Relaxed surfaces of AgSb3 (R-3m)

Miller indices refer to the conventional cell with roughly a = 4.2 Å, c = 20.7 Å. A slab's termination, or an adsorbate's site, needn't be the most stable one. Unless it was free, the lattice is the bulk crystal's, which may come from another functional.

A (10-14) slab (3 Ag and 9 Sb atoms), relaxed in r2SCAN with the first 7 atoms held:
12
Lattice="4.2157 0 0 0 8.3933 0 0 0 20.5226" pbc="T T F"
Sb 0 4.241 5.976
Ag 2.108 6.173 5.997
Sb 2.108 2.025 6.158
Sb 0 8.149 6.255
Sb 2.108 6.417 8.924
Ag 0 0 9.011
Sb 0 4.197 9.011
Sb 2.108 2.002 9.021
Sb 0 0.21 11.762
Sb 2.108 6.339 11.865
Ag 2.108 2.178 11.998
Sb 0 4.11 12.041

A (10-14) slab with H added as an adsorbate (6 Ag, 1 H and 18 Sb atoms), relaxed in r2SCAN with the first 14 atoms held:
25
Lattice="-8.4314 0 0 -4.2157 -8.3933 0 0 0 20.5226" pbc="T T F"
Sb -8.431 -4.152 5.976
Sb -4.216 -4.152 5.976
Ag -6.324 -2.221 5.997
Ag -2.108 -2.221 5.997
Sb -10.539 -6.369 6.158
Sb -6.324 -6.369 6.158
Sb -8.431 -0.245 6.255
Sb -4.216 -0.245 6.255
Sb -6.324 -1.976 8.924
Sb -2.108 -1.976 8.924
Sb -8.431 -4.197 9.011
Sb -4.216 -4.197 9.011
Ag -4.216 0 9.011
Ag 0 0 9.011
Sb -10.516 -6.412 9.019
Sb -6.347 -6.412 9.019
Sb -8.431 -8.189 11.741
Sb -4.216 -8.276 11.762
Sb -6.346 -2.087 11.878
Sb -2.085 -2.087 11.878
Ag -10.537 -6.24 12.058
Ag -6.326 -6.24 12.058
Sb -8.431 -4.273 12.081
Sb -4.216 -4.362 12.411
H -4.216 -4.1 14.113

A (10-14) slab with H added as an adsorbate (6 Ag, 1 H and 18 Sb atoms), relaxed in r2SCAN with the first 14 atoms held:
25
Lattice="-8.4314 0 0 -4.2157 -8.3933 0 0 0 20.5226" pbc="T T F"
Sb -8.431 -4.152 5.976
Sb -4.216 -4.152 5.976
Ag -6.324 -2.221 5.997
Ag -2.108 -2.221 5.997
Sb -10.539 -6.369 6.158
Sb -6.324 -6.369 6.158
Sb -8.431 -0.245 6.255
Sb -4.216 -0.245 6.255
Sb -6.324 -1.976 8.924
Sb -2.108 -1.976 8.924
Sb -8.431 -4.197 9.011
Sb -4.216 -4.197 9.011
Ag -4.216 0 9.011
Ag 0 0 9.011
Sb -10.535 -6.39 9.031
Sb -6.328 -6.391 9.029
H -8.448 -8.204 10.846
Sb -4.208 -8.256 11.757
Sb -6.334 -2.144 11.892
Sb -2.102 -2.132 11.892
Sb -4.211 -4.312 12.036
Ag -10.556 -6.273 12.08
Ag -6.296 -6.27 12.079
Sb -8.428 -4.275 12.087
Sb -8.416 -8.12 12.592

A (10-14) slab (6 Ag and 18 Sb atoms), relaxed in r2SCAN with the first 14 atoms held:
24
Lattice="-8.4314 0 0 -4.2157 -8.3933 0 0 0 20.5226" pbc="T T F"
Sb -8.431 -4.152 5.976
Sb -4.216 -4.152 5.976
Ag -6.324 -2.221 5.997
Ag -2.108 -2.221 5.997
Sb -10.539 -6.369 6.158
Sb -6.324 -6.369 6.158
Sb -8.431 -0.245 6.255
Sb -4.216 -0.245 6.255
Sb -6.324 -1.976 8.924
Sb -2.108 -1.976 8.924
Sb -8.431 -4.197 9.011
Sb -4.216 -4.197 9.011
Ag -4.216 0 9.011
Ag 0 0 9.011
Sb -10.54 -6.395 9.021
Sb -6.323 -6.395 9.021
Sb -8.431 -8.249 11.747
Sb -4.216 -8.248 11.746
Sb -6.324 -2.106 11.876
Sb -2.108 -2.106 11.876
Ag -10.54 -6.26 12.003
Ag -6.323 -6.26 12.003
Sb -8.431 -4.319 12.043
Sb -4.216 -4.318 12.042

A (10-14) slab with O2H added as an adsorbate (6 Ag, 1 H, 2 O and 18 Sb atoms), relaxed in r2SCAN with the first 14 atoms held:
27
Lattice="-8.4314 0 0 -4.2157 -8.3933 0 0 0 20.5226" pbc="T T F"
Sb -8.431 -4.152 5.976
Sb -4.216 -4.152 5.976
Ag -6.324 -2.221 5.997
Ag -2.108 -2.221 5.997
Sb -10.539 -6.369 6.158
Sb -6.324 -6.369 6.158
Sb -8.431 -0.245 6.255
Sb -4.216 -0.245 6.255
Sb -6.324 -1.976 8.924
Sb -2.108 -1.976 8.924
Sb -8.431 -4.197 9.011
Sb -4.216 -4.197 9.011
Ag -4.216 0 9.011
Ag 0 0 9.011
Sb -10.518 -6.41 9.011
Sb -6.344 -6.413 9.014
Sb -8.401 -8.231 11.746
Sb -4.188 -8.28 11.763
Sb -6.337 -2.09 11.874
Sb -2.08 -2.092 11.877
Ag -10.501 -6.264 12.037
Ag -6.322 -6.252 12.055
Sb -8.424 -4.288 12.075
Sb -4.192 -4.386 12.311
O -4.291 -4.189 14.344
O -3.078 -3.577 14.851
H -2.655 -4.337 15.273
